Relaxed point defects in ZnBeTe2 (I-42d)

Each is one defect in a periodic cell, named by the atoms that it adds and removes. Nearby atoms may have rearranged, and its site needn't be the most stable one. Unless it was free, the lattice is the bulk crystal's, which may come from another functional.

Be in place of one Te atom (Be13Te23Zn12, charge -1, atomic moments summing to 0.5 μB), loosely relaxed in r2SCAN+rVV10:
48
Lattice="2.9363 -8.8088 -5.8172 2.9363 8.8088 -5.8172 8.8088 -2.9363 5.8172" pbc="T T T"
Zn 6.701 1.595 -8.806
Zn 5.806 -2.9 -8.74
Be 8.634 0.206 -8.4
Te 4.368 -4.561 -7.269
Te 4.484 1.289 -7.345
Te 7.301 -1.385 -7.152
Be 5.775 -6.037 -5.874
Zn 3.004 2.996 -5.909
Be 5.799 -0.041 -5.767
Zn 3.288 -8.345 -5.679
Zn 8.768 -3.011 -5.699
Be 11.772 0.067 -5.717
Be 5.205 -7.811 -4.585
Te 7.074 -4.513 -4.352
Te 13.125 -4.295 -4.431
Te 4.485 -1.506 -4.354
Te 7.174 1.489 -4.386
Te 4.545 4.482 -4.397
Te 10.406 -1.48 -4.327
Be 5.869 2.991 -2.979
Zn 8.76 -5.878 -2.888
Be 5.78 -2.999 -2.889
Be 11.752 -2.978 -2.908
Zn 2.882 -0.006 -2.941
Zn 8.769 0.014 -2.907
Te 4.401 1.662 -1.562
Te 4.278 -4.328 -1.534
Te 7.27 -1.615 -1.471
Te 1.357 -1.539 -1.487
Te 10.252 1.656 -1.489
Te 7.315 4.331 -1.49
Te 10.278 -10.024 -1.44
Te 10.248 -4.257 -1.448
Te 7.357 -7.439 -1.31
Be 2.868 -2.874 -0.116
Zn 5.848 0.081 -0.05
Zn 5.817 -5.742 -0.007
Be 8.776 -2.895 -0.028
Be 8.837 3.025 -0.023
Zn 11.629 -5.948 0.056
Te 10.142 -1.407 1.375
Te 3.961 -1.131 1.403
Te 7.474 1.542 1.41
Te 7.415 -4.283 1.465
Te 10.167 -7.409 1.6
Be 8.783 -5.839 2.842
Zn 5.82 -2.761 2.944
Be 8.789 0.055 2.856

Be in place of one Te atom (Be13Te23Zn12, charge -3, atomic moments summing to 0.5 μB), loosely relaxed in r2SCAN+rVV10:
48
Lattice="2.9363 -8.8088 -5.8172 2.9363 8.8088 -5.8172 8.8088 -2.9363 5.8172" pbc="T T T"
Zn 6.612 1.831 -8.887
Zn 5.791 -2.897 -8.741
Te 4.404 -4.561 -7.272
Te 7.313 -1.319 -7.253
Te 4.417 1.31 -7.299
Be 5.827 -5.98 -5.784
Zn 8.774 -2.929 -5.768
Be 5.81 -0.033 -5.81
Zn 2.951 2.945 -5.846
Zn 3.143 -8.338 -5.407
Be 5.009 -7.492 -4.647
Te 7.159 -4.415 -4.378
Te 13.033 -4.356 -4.415
Te 10.432 -1.445 -4.358
Te 7.201 1.484 -4.413
Te 4.541 4.452 -4.388
Te 4.505 -1.478 -4.339
Be 5.883 2.954 -2.974
Be 5.651 -8.542 -2.889
Zn 8.748 -5.866 -2.899
Be 5.818 -2.984 -2.892
Be 11.733 -2.966 -2.899
Zn 8.786 0.01 -2.918
Zn 2.887 -0.016 -2.843
Te 4.308 -4.316 -1.54
Te 7.299 -1.611 -1.455
Te 10.26 1.646 -1.473
Te 4.418 1.681 -1.53
Te 7.324 4.295 -1.483
Te 10.255 -10.097 -1.444
Te 7.324 -7.476 -1.411
Te 10.252 -4.259 -1.435
Te 1.369 -1.556 -1.405
Zn 5.862 -5.769 -0.06
Be 2.931 -2.894 -0.084
Be 8.846 -8.725 0.02
Zn 11.688 -5.947 0.045
Be 8.784 -2.92 0
Zn 5.78 0.026 -0.012
Be 8.778 2.97 -0.004
Te 10.116 -1.446 1.449
Te 7.446 1.484 1.434
Te 7.475 -4.368 1.466
Te 4.136 -1.37 1.467
Te 10.19 -7.419 1.553
Be 8.872 -5.868 2.864
Zn 5.832 -2.826 2.866
Be 8.767 0.026 2.92

One interstitial Be atom (Be33Te64Zn32, charge +2), relaxed in r2SCAN+rVV10:
129
Lattice="0 -11.7451 -11.6345 -11.7451 0 -11.6345 11.7451 0 -11.6345" pbc="T T T"
Te -1.458 -10.431 -30.554
Te 1.307 -10.264 -27.654
Te -1.307 -7.352 -27.656
Te -4.549 -10.279 -27.647
Zn 2.921 -11.743 -26.223
Be -5.87 -8.84 -26.178
Be 0 -8.808 -26.18
Te 4.369 -10.099 -24.763
Te -4.369 -7.517 -24.761
Te -7.348 -10.13 -24.732
Te -1.472 -10.124 -24.736
Te 1.473 -7.492 -24.738
Te -1.459 -4.268 -24.744
Zn -0.02 -11.744 -23.282
Zn 5.886 -11.598 -23.305
Be -8.804 -8.839 -23.261
Be -2.928 -8.823 -23.264
Be 2.928 -8.792 -23.265
Zn -5.885 -6.019 -23.302
Zn 0.021 -5.874 -23.283
Be -2.851 -2.935 -23.284
Te -4.275 -4.404 -21.859
Te -10.123 -10.29 -21.811
Te -4.249 -10.291 -21.837
Te 1.623 -10.289 -21.829
Te 7.511 -10.258 -21.8
Te -7.51 -7.36 -21.797
Te -1.621 -7.328 -21.827
Te 4.25 -7.326 -21.836
Te 1.632 -4.412 -21.828
Te -1.607 -1.461 -21.825
Be -2.938 -11.742 -20.368
Zn -5.862 -8.842 -20.381
Zn 0.001 -8.808 -20.366
Zn 5.865 -8.775 -20.382
Be 2.939 -5.875 -20.367
Zn 0.019 -2.944 -20.387
Be -2.918 0.001 -20.365
Be 2.941 -0.008 -20.358
Be 2.886 -11.662 -20.276
Be -2.884 -5.954 -20.276
Zn -5.872 -2.935 -20.258
Te -7.336 -10.432 -18.913
Te -1.461 -10.432 -18.92
Te 4.429 -10.415 -18.907
Te -10.286 -7.187 -18.92
Te -4.429 -7.2 -18.907
Te 1.461 -7.184 -18.918
Te 7.338 -7.185 -18.913
Te -7.356 -4.57 -18.906
Te 4.416 -4.562 -18.928
Te -1.46 -4.549 -18.915
Te -4.388 -1.301 -18.904
Te 1.456 -1.317 -18.92
Be 0 -11.734 -17.454
Zn -8.81 -8.807 -17.479
Zn -2.919 -8.808 -17.476
Zn 2.919 -8.81 -17.474
Zn 8.81 -8.812 -17.478
Be 0.001 -5.882 -17.451
Be 5.873 -5.867 -17.47
Zn 2.941 -2.942 -17.507
Be -0.002 -0.004 -17.456
Be -5.87 -5.869 -17.44
Zn -2.934 -2.946 -17.449
Be -5.875 -0.001 -17.44
Te -4.583 -10.251 -16.017
Te 1.311 -10.269 -16.004
Te 4.584 -7.366 -16.018
Te -7.196 -7.338 -16.016
Te -1.311 -7.349 -16.006
Te -10.431 -4.396 -16.007
Te -4.562 -4.398 -16.006
Te 1.315 -4.374 -16.008
Te 7.201 -4.403 -16.025
Te -7.182 -1.475 -16.007
Te -1.314 -1.474 -16.009
Te 4.546 -1.471 -16.028
Zn -2.81 -11.589 -14.692
Zn 2.817 -6.027 -14.685
Zn -8.808 -5.866 -14.56
Zn -2.939 -5.874 -14.57
Zn 8.826 -5.876 -14.586
Be 5.873 -2.936 -14.632
Zn -2.936 -0.007 -14.559
Be -5.875 -8.776 -14.546
Be 0 -8.808 -14.545
Be -11.726 -2.935 -14.536
Be -5.873 -2.936 -14.539
Be -0.02 -2.935 -14.536
Te -1.455 -10.107 -13.058
Te -4.396 -7.488 -13.101
Te 1.457 -7.512 -13.057
Te -7.346 -4.251 -13.101
Te -1.488 -4.25 -13.104
Te 4.415 -4.251 -13.093
Te -10.256 -1.622 -13.105
Te -4.399 -1.622 -13.101
Te 1.46 -1.604 -13.111
Te 7.333 -1.62 -13.094
Zn -5.87 -5.863 -11.66
Zn -0.033 -5.863 -11.655
Zn -11.711 -0.011 -11.655
Zn -5.875 -0.011 -11.658
Be -2.94 -8.778 -11.629
Be -8.799 -2.936 -11.637
Be -2.946 -2.936 -11.637
Be 2.853 -2.935 -11.65
Be 5.876 -2.935 -11.547
Te -1.621 -7.33 -10.177
Te -4.249 -4.412 -10.192
Te 1.609 -4.412 -10.193
Te -7.496 -1.462 -10.19
Te -1.63 -1.462 -10.192
Te 4.277 -1.467 -10.224
Zn -5.872 -2.937 -8.758
Zn -0.015 -2.93 -8.754
Zn 0.001 -8.809 -8.747
Be -2.94 -5.864 -8.726
Be 2.919 -5.872 -8.73
Te -1.453 -4.557 -7.288
Te -4.414 -1.311 -7.294
Te 1.462 -1.323 -7.281
Zn -2.94 -2.935 -5.876
Be 0.004 -5.868 -5.821
Zn 2.935 -2.927 -5.814
Be -5.871 -0.006 -5.836
Te -1.312 -1.5 -4.38
Zn 2.941 0.001 -2.935

Te in place of one Zn atom (Be32Te65Zn31, charge +2), loosely relaxed in r2SCAN+rVV10:
128
Lattice="0 -11.7451 -11.6345 -11.7451 0 -11.6345 11.7451 0 -11.6345" pbc="T T T"
Te 0.001 -11.743 -34.888
Te -1.472 -10.442 -30.545
Be -0.001 -11.744 -29.071
Zn 2.929 -8.815 -29.078
Te -4.552 -10.267 -27.632
Te 1.307 -10.273 -27.629
Te -1.316 -7.353 -27.644
Zn -2.929 -11.731 -26.188
Be -0.008 -8.81 -26.172
Be 5.858 -8.809 -26.17
Zn 2.934 -5.893 -26.196
Te -7.311 -10.107 -24.721
Te -1.476 -10.115 -24.72
Te 4.387 -10.122 -24.737
Te -4.391 -7.49 -24.73
Te 1.475 -7.498 -24.733
Te -1.485 -4.278 -24.739
Zn -0.002 -11.741 -23.286
Zn 5.838 -11.742 -23.288
Be -2.933 -8.801 -23.263
Be 2.933 -8.812 -23.265
Zn -0.006 -5.9 -23.289
Be 8.737 -8.754 -23.191
Zn 5.869 -5.875 -23.231
Be 3.001 -2.994 -23.19
Te -4.242 -10.278 -21.818
Te 1.621 -10.281 -21.821
Te 7.466 -10.293 -21.809
Te -7.466 -7.304 -21.801
Te -1.626 -7.33 -21.809
Te 4.249 -7.348 -21.808
Te -4.285 -4.431 -21.804
Te 1.624 -4.443 -21.816
Te -9.91 -10.043 -21.65
Te -1.838 -1.7 -21.649
Be 2.929 -11.734 -20.354
Zn -5.853 -8.811 -20.376
Zn 0.005 -8.808 -20.381
Be -2.935 -5.876 -20.351
Zn 5.877 -2.945 -20.35
Be 8.743 -11.719 -20.307
Zn 5.865 -8.803 -20.343
Zn 11.684 -8.739 -20.299
Be 2.947 -5.89 -20.337
Be 8.797 -5.86 -20.344
Zn 0.059 -3.012 -20.299
Be 2.997 -0.023 -20.307
Te -7.311 -10.415 -18.884
Te -1.46 -10.427 -18.915
Te 4.404 -10.428 -18.9
Te -10.274 -7.169 -18.882
Te -4.412 -7.182 -18.906
Te 1.453 -7.187 -18.905
Te 7.334 -7.182 -18.906
Te -7.339 -4.553 -18.903
Te -1.476 -4.57 -18.876
Te 4.408 -4.56 -18.907
Te -4.438 -1.326 -18.882
Te 1.466 -1.303 -18.913
Be -0.003 -11.742 -17.463
Zn -2.933 -8.81 -17.483
Zn 2.947 -8.787 -17.477
Zn 8.799 -8.802 -17.465
Zn 8.789 -2.953 -17.483
Zn 2.94 -2.944 -17.466
Be 5.868 -11.721 -17.436
Be -5.874 -5.867 -17.447
Be 0.016 -5.867 -17.437
Be 5.868 -5.874 -17.446
Be 11.722 -5.871 -17.446
Zn -2.934 -2.924 -17.44
Be 5.875 -0.02 -17.442
Te -4.574 -10.257 -16.014
Te 1.307 -10.253 -16.018
Te -7.184 -7.348 -16.005
Te -1.331 -7.329 -16.008
Te 4.555 -7.341 -15.998
Te -10.424 -4.409 -16.012
Te -4.565 -4.39 -16
Te 1.309 -4.383 -16
Te 7.18 -4.4 -16.005
Te -7.174 -1.486 -16.013
Te -1.311 -1.466 -15.994
Te 4.549 -1.476 -16.007
Zn 3.022 -11.648 -14.64
Be 5.892 -8.789 -14.553
Be 0.048 -8.743 -14.588
Zn 2.942 -5.852 -14.578
Zn 8.795 -5.89 -14.586
Zn -2.936 -5.842 -14.556
Be 5.847 -2.952 -14.557
Be 11.69 -2.994 -14.59
Zn 8.722 -0.092 -14.641
Zn 2.93 -0.009 -14.56
Be -5.859 -2.929 -14.531
Be 0.001 -2.926 -14.53
Te -1.661 -9.963 -13.263
Te -10.09 -1.773 -13.258
Te -4.41 -7.474 -13.1
Te 1.477 -7.467 -13.095
Te -7.337 -4.268 -13.099
Te -1.48 -4.239 -13.088
Te 4.382 -4.245 -13.094
Te -4.39 -1.616 -13.098
Te 1.473 -1.617 -13.088
Te 7.307 -1.637 -13.092
Be 3.015 -8.717 -11.689
Zn 5.869 -5.868 -11.685
Zn 0.001 -5.844 -11.65
Be 8.729 -3.024 -11.694
Be -2.938 -2.926 -11.624
Be 2.927 -2.931 -11.627
Zn -5.842 -0.001 -11.648
Te -1.624 -7.312 -10.184
Te -4.253 -4.402 -10.177
Te 1.62 -4.407 -10.178
Te -7.476 -1.452 -10.176
Te -1.625 -1.455 -10.185
Te 4.237 -1.455 -10.181
Be 2.931 -5.857 -8.717
Zn -0.009 -2.932 -8.748
Zn 5.847 -2.928 -8.741
Be -2.934 0.001 -8.722
Te -1.463 -4.554 -7.279
Te -4.409 -1.312 -7.276
Te 1.454 -1.31 -7.282
Zn 2.927 -2.926 -5.849
Te -1.315 -1.487 -4.389

One interstitial Zn atom (Be32Te64Zn33, charge +2), relaxed in r2SCAN+rVV10:
129
Lattice="0 -11.7451 -11.6345 -11.7451 0 -11.6345 11.7451 0 -11.6345" pbc="T T T"
Te -1.465 -10.431 -30.549
Be -0.022 -11.733 -29.07
Te -4.564 -10.266 -27.634
Te 1.314 -10.271 -27.642
Te -1.314 -7.354 -27.648
Zn -2.954 -11.741 -26.187
Be -0.018 -8.827 -26.19
Te 1.516 -7.531 -24.772
Te -7.355 -10.122 -24.721
Te -1.476 -10.125 -24.726
Te 4.398 -10.13 -24.734
Te -4.408 -7.509 -24.732
Te -1.49 -4.274 -24.74
Zn 0.084 -5.964 -23.352
Zn -5.872 -11.74 -23.292
Zn 5.857 -11.736 -23.267
Be -2.957 -8.823 -23.294
Be 2.955 -8.826 -23.253
Te -10.126 -10.28 -21.813
Te -4.244 -10.275 -21.822
Te 1.619 -10.291 -21.829
Te 7.496 -10.289 -21.82
Te -7.506 -7.333 -21.808
Te -1.613 -7.346 -21.783
Te 4.255 -7.335 -21.822
Te -4.314 -4.406 -21.812
Zn -1.483 -4.397 -21.832
Te 1.622 -4.42 -21.818
Te -1.627 -1.443 -21.841
Be -8.795 -11.733 -20.369
Zn -5.88 -8.817 -20.389
Zn 5.873 -8.812 -20.365
Be 2.927 -11.743 -20.346
Be 8.776 -11.725 -20.32
Zn 0.059 -8.849 -20.315
Be -3 -5.914 -20.296
Be 2.955 -5.909 -20.327
Zn 0.076 -2.857 -20.305
Te -7.334 -10.426 -18.913
Te -1.465 -10.431 -18.901
Te 4.406 -10.429 -18.911
Te -10.291 -7.188 -18.913
Te -4.436 -7.211 -18.881
Te 1.479 -7.195 -18.889
Te 7.333 -7.187 -18.916
Te -7.344 -4.563 -18.896
Te 4.415 -4.557 -18.921
Te -1.48 -4.536 -18.887
Te -4.426 -1.297 -18.893
Te 1.493 -1.288 -18.873
Zn -8.813 -8.806 -17.476
Zn 8.794 -8.811 -17.474
Be 5.872 -5.882 -17.453
Be 5.852 -11.728 -17.43
Zn -2.927 -8.818 -17.447
Zn 2.949 -8.828 -17.441
Be -5.881 -5.862 -17.43
Be 0.033 -5.901 -17.43
Zn 2.952 -2.965 -17.449
Zn -2.986 -2.88 -17.41
Te -4.566 -10.27 -16.004
Te 1.303 -10.269 -15.998
Te -7.188 -7.352 -16.005
Te -1.318 -7.339 -16.001
Te 4.56 -7.346 -16.001
Te -10.436 -4.396 -16.001
Te -4.561 -4.399 -15.984
Te 1.305 -4.396 -15.999
Te 7.184 -4.391 -16.011
Te -7.189 -1.474 -15.997
Te -1.314 -1.468 -15.987
Te 4.558 -1.476 -16.009
Zn -2.929 -11.731 -14.576
Zn 2.946 -11.726 -14.573
Zn 2.93 -5.884 -14.564
Zn 8.757 -5.931 -14.61
Zn -8.786 -5.847 -14.58
Be 5.858 -2.945 -14.552
Zn 2.934 -0.004 -14.564
Be -5.872 -8.807 -14.538
Be 0.004 -8.801 -14.537
Be 5.854 -8.821 -14.545
Zn -2.93 -5.867 -14.54
Be -5.875 -2.923 -14.527
Be -0.006 -2.939 -14.526
Te -1.482 -10.12 -13.098
Te -4.397 -7.497 -13.096
Te 1.475 -7.492 -13.093
Te -7.347 -4.252 -13.083
Te -1.477 -4.247 -13.082
Te 4.382 -4.246 -13.101
Te -10.257 -1.616 -13.106
Te -4.398 -1.617 -13.085
Te 1.476 -1.619 -13.097
Te 7.317 -1.594 -13.12
Zn 0.05 -11.706 -11.702
Zn -0.001 -5.873 -11.652
Zn 5.81 -5.924 -11.709
Be -8.795 -2.906 -11.653
Be 8.737 -2.886 -11.684
Be -2.937 -8.804 -11.628
Be 2.929 -8.807 -11.632
Zn -5.86 -5.873 -11.649
Be -2.937 -2.932 -11.624
Be 2.921 -2.94 -11.627
Zn -0.009 -0.014 -11.649
Te -1.625 -7.332 -10.19
Te -4.25 -4.411 -10.187
Te 1.617 -4.413 -10.186
Te -7.496 -1.458 -10.187
Te -1.624 -1.46 -10.178
Te 4.237 -1.458 -10.185
Zn -5.866 -2.934 -8.752
Zn -0.01 -8.801 -8.748
Be -2.937 -5.872 -8.726
Be 2.922 -5.865 -8.72
Zn -0.001 -2.938 -8.744
Zn 5.811 -2.881 -8.669
Be -2.934 0.001 -8.723
Te -1.463 -4.559 -7.282
Te -4.412 -1.313 -7.282
Te 1.457 -1.316 -7.275
Be -0.005 -5.868 -5.822
Zn -2.933 -2.937 -5.847
Zn 2.931 -2.922 -5.828
Be -5.872 -0.002 -5.821
Be 0.005 -0.006 -5.808
Te -1.318 -1.483 -4.363
Be 0.032 -2.909 -2.916

One Be vacancy (Be31Te64Zn32, charge -2), relaxed in r2SCAN+rVV10:
127
Lattice="0 -11.7451 -11.6345 -11.7451 0 -11.6345 11.7451 0 -11.6345" pbc="T T T"
Zn -0.082 -8.885 -31.951
Te -1.433 -10.523 -30.51
Zn -2.887 -8.878 -29.186
Be -5.846 -11.744 -29.072
Be 0.002 -5.902 -29.084
Zn 2.873 -8.853 -29.011
Te 1.234 -10.286 -27.661
Te -4.518 -10.285 -27.629
Te -1.311 -7.379 -27.65
Zn 2.863 -11.668 -26.244
Be -5.851 -8.834 -26.184
Be 0.07 -8.817 -26.18
Be 5.861 -8.802 -26.168
Be 0.001 -2.94 -26.169
Te -7.344 -10.129 -24.726
Te -1.473 -10.124 -24.749
Te 4.383 -10.118 -24.733
Te -4.389 -7.496 -24.734
Te 1.484 -7.471 -24.703
Te -1.483 -4.251 -24.725
Zn 5.858 -11.728 -23.296
Be -8.823 -8.827 -23.255
Be -2.921 -8.823 -23.274
Be 2.945 -8.799 -23.258
Be 8.8 -8.803 -23.259
Zn 0.014 -5.856 -23.269
Be -2.928 -2.917 -23.253
Be 2.941 -2.943 -23.263
Zn -0.002 -0.001 -23.247
Te -10.125 -10.287 -21.795
Te -4.254 -10.286 -21.819
Te 1.62 -10.288 -21.824
Te 7.472 -10.279 -21.837
Te -7.495 -7.343 -21.816
Te -1.625 -7.327 -21.818
Te 4.255 -7.329 -21.804
Te -4.256 -4.403 -21.815
Te 1.625 -4.4 -21.808
Te -1.627 -1.457 -21.793
Be 2.94 -11.741 -20.355
Zn 0.004 -8.806 -20.382
Zn 5.885 -8.801 -20.369
Be 2.941 -5.86 -20.352
Zn 5.856 -2.946 -20.37
Be 8.816 -11.678 -20.338
Zn -5.889 -8.834 -20.347
Be -8.83 -5.896 -20.343
Be -2.92 -5.85 -20.344
Be 8.799 -5.885 -20.348
Zn -5.861 -2.914 -20.345
Zn 0.078 -2.864 -20.322
Be 2.92 -0.067 -20.339
Te -7.366 -10.432 -18.89
Te -1.463 -10.429 -18.911
Te 4.42 -10.433 -18.904
Te -10.295 -7.226 -18.911
Te -4.41 -7.183 -18.915
Te 1.456 -7.181 -18.908
Te 7.333 -7.189 -18.889
Te -7.34 -4.564 -18.914
Te 4.407 -4.558 -18.891
Te -1.455 -4.52 -18.913
Te -4.386 -1.316 -18.889
Te 1.425 -1.227 -18.876
Zn 2.884 -2.869 -17.553
Zn -2.941 -8.804 -17.464
Zn 2.939 -8.806 -17.475
Be -0.007 -5.843 -17.452
Be -5.875 -5.874 -17.441
Be 5.869 -5.873 -17.447
Zn -2.877 -2.895 -17.376
Be 5.841 0 -17.438
Te -4.566 -10.265 -16.001
Te 1.315 -10.267 -15.999
Te 4.562 -7.357 -15.993
Te -7.185 -7.35 -16.01
Te -1.317 -7.341 -16.006
Te -10.433 -4.406 -16.002
Te -4.565 -4.399 -16.008
Te 1.307 -4.368 -16.016
Te 7.177 -4.388 -15.993
Te -7.184 -1.479 -16.004
Te -1.233 -1.464 -16.03
Te 4.516 -1.463 -15.998
Zn -2.943 -11.738 -14.556
Zn -8.801 -5.885 -14.559
Zn -2.948 -5.865 -14.56
Zn 2.911 -5.86 -14.587
Zn 8.828 -5.886 -14.588
Zn -2.865 -0.085 -14.611
Be -0.008 -8.805 -14.535
Be -5.867 -2.945 -14.536
Be -0.075 -2.933 -14.545
Be 5.846 -2.912 -14.55
Te -1.476 -10.127 -13.085
Te -4.4 -7.493 -13.095
Te 1.473 -7.493 -13.092
Te -7.349 -4.257 -13.096
Te -1.489 -4.278 -13.067
Te 4.382 -4.25 -13.099
Te -10.274 -1.619 -13.087
Te -4.389 -1.632 -13.099
Te 1.468 -1.626 -13.114
Te 7.34 -1.618 -13.094
Zn 5.87 -5.872 -11.656
Zn -5.861 -0.022 -11.661
Zn -0.002 -0.002 -11.683
Zn -5.874 -5.874 -11.649
Zn -0.021 -5.893 -11.631
Be -2.949 -2.949 -11.623
Be 2.915 -2.925 -11.637
Te -1.629 -7.348 -10.166
Te -4.26 -4.418 -10.17
Te 1.617 -4.422 -10.183
Te -7.479 -1.467 -10.201
Te -1.623 -1.461 -10.187
Te 4.25 -1.463 -10.183
Zn -0.006 -2.941 -8.744
Be -2.944 -0.006 -8.721
Te -1.462 -4.564 -7.271
Te -4.427 -1.312 -7.27
Te 1.461 -1.318 -7.274
Zn -2.944 -2.938 -5.839
Zn 2.937 -2.944 -5.827
Be -0.001 0.001 -5.811
Te -1.319 -1.475 -4.365
Zn 2.94 -0.006 -2.923

One Zn vacancy (Be32Te64Zn31, charge -2), relaxed in r2SCAN+rVV10:
127
Lattice="0 -11.7451 -11.6345 -11.7451 0 -11.6345 11.7451 0 -11.6345" pbc="T T T"
Te -1.455 -10.439 -30.577
Te -4.56 -10.267 -27.641
Te 1.314 -10.269 -27.647
Te -1.321 -7.353 -27.641
Zn 2.941 -11.737 -26.202
Be -5.884 -8.819 -26.165
Be 0.003 -8.807 -26.179
Zn -2.922 -5.862 -26.172
Te -7.365 -10.127 -24.734
Te -1.479 -10.124 -24.729
Te 4.4 -10.124 -24.724
Te -4.405 -7.492 -24.724
Te 1.472 -7.489 -24.725
Te -1.478 -4.241 -24.717
Zn -5.906 -11.743 -23.287
Be -2.944 -8.808 -23.26
Be 2.936 -8.805 -23.264
Zn -5.875 -5.872 -23.253
Zn 0.002 -5.845 -23.276
Be -8.842 -8.859 -23.209
Be -2.906 -2.888 -23.209
Te -10.177 -10.39 -21.934
Te -1.568 -1.36 -21.933
Te -4.256 -10.291 -21.817
Te 1.619 -10.281 -21.808
Te 7.512 -10.284 -21.824
Te -7.5 -7.336 -21.816
Te -1.625 -7.332 -21.815
Te 4.249 -7.329 -21.814
Te -4.249 -4.409 -21.816
Te 1.616 -4.393 -21.811
Zn -11.657 -8.892 -20.466
Zn -0.09 -2.859 -20.465
Be -8.845 -11.682 -20.409
Zn -5.886 -8.808 -20.371
Zn -0.01 -8.804 -20.358
Zn 5.887 -8.823 -20.396
Be -8.807 -5.879 -20.35
Be 2.922 -5.861 -20.363
Zn -5.862 -2.938 -20.369
Be -2.901 -0.07 -20.407
Be -2.94 -11.742 -20.344
Be -2.943 -5.866 -20.349
Te -7.33 -10.438 -18.912
Te -1.465 -10.429 -18.891
Te 4.411 -10.421 -18.901
Te -10.293 -7.199 -18.926
Te -4.414 -7.193 -18.904
Te 1.462 -7.185 -18.898
Te 7.335 -7.189 -18.912
Te -7.339 -4.552 -18.905
Te 4.412 -4.556 -18.912
Te -1.456 -4.546 -18.924
Te -4.418 -1.311 -18.908
Te 1.452 -1.311 -18.941
Zn -8.805 -8.807 -17.492
Zn 8.827 -8.834 -17.494
Zn -2.943 -2.94 -17.486
Zn 2.918 -2.914 -17.494
Be -0.001 0 -17.477
Be -5.867 -11.733 -17.444
Zn -2.943 -8.804 -17.436
Zn 2.913 -8.826 -17.439
Be -11.731 -5.882 -17.449
Be -5.876 -5.872 -17.447
Be -0.017 -5.865 -17.449
Be 5.873 -5.872 -17.449
Zn -8.804 -2.94 -17.432
Be -5.881 -0.013 -17.441
Te -4.546 -10.286 -15.979
Te 1.31 -10.276 -15.968
Te -7.19 -7.352 -16.005
Te -1.309 -7.343 -15.993
Te 4.557 -7.345 -15.999
Te -10.439 -4.402 -15.992
Te -4.559 -4.395 -16.002
Te 1.319 -4.394 -16.006
Te 7.19 -4.399 -15.999
Te -7.201 -1.459 -15.977
Te -1.314 -1.475 -16.012
Te 4.557 -1.477 -16.009
Zn -8.803 -5.862 -14.561
Zn -2.943 -5.884 -14.56
Zn -2.941 -0.006 -14.567
Zn -2.854 -11.66 -14.465
Be -5.864 -8.807 -14.543
Be -0.064 -8.846 -14.483
Zn 2.922 -5.883 -14.538
Be -11.684 -2.901 -14.483
Be -5.884 -2.939 -14.542
Be -0.003 -2.937 -14.545
Be 5.882 -2.925 -14.533
Zn -8.894 -0.087 -14.461
Te -4.394 -7.501 -13.091
Te 1.478 -7.506 -13.085
Te -1.474 -4.254 -13.091
Te -7.351 -4.249 -13.089
Te 4.401 -4.25 -13.091
Te -4.402 -1.619 -13.092
Te 1.477 -1.618 -13.096
Te 7.364 -1.62 -13.101
Te -1.353 -10.2 -12.976
Te -10.394 -1.549 -12.974
Be -2.878 -8.851 -11.696
Zn -5.871 -5.876 -11.674
Be -8.867 -2.899 -11.695
Zn 5.906 -0.002 -11.653
Zn -0.002 -5.899 -11.645
Be -2.939 -2.939 -11.631
Be 2.942 -2.934 -11.627
Zn -0.001 0.001 -11.647
Te -1.615 -7.356 -10.181
Te -4.249 -4.418 -10.183
Te 1.623 -4.412 -10.184
Te -7.512 -1.465 -10.193
Te -1.621 -1.462 -10.174
Te 4.256 -1.454 -10.182
Zn -5.885 -2.923 -8.762
Be -2.92 -5.886 -8.732
Zn 0.01 -2.94 -8.726
Be 2.939 -0.002 -8.71
Te -1.46 -4.562 -7.268
Te -4.411 -1.324 -7.267
Te 1.465 -1.316 -7.256
Zn -2.911 -2.921 -5.806
Be -0.001 0 -5.781
Te -1.31 -1.469 -4.336
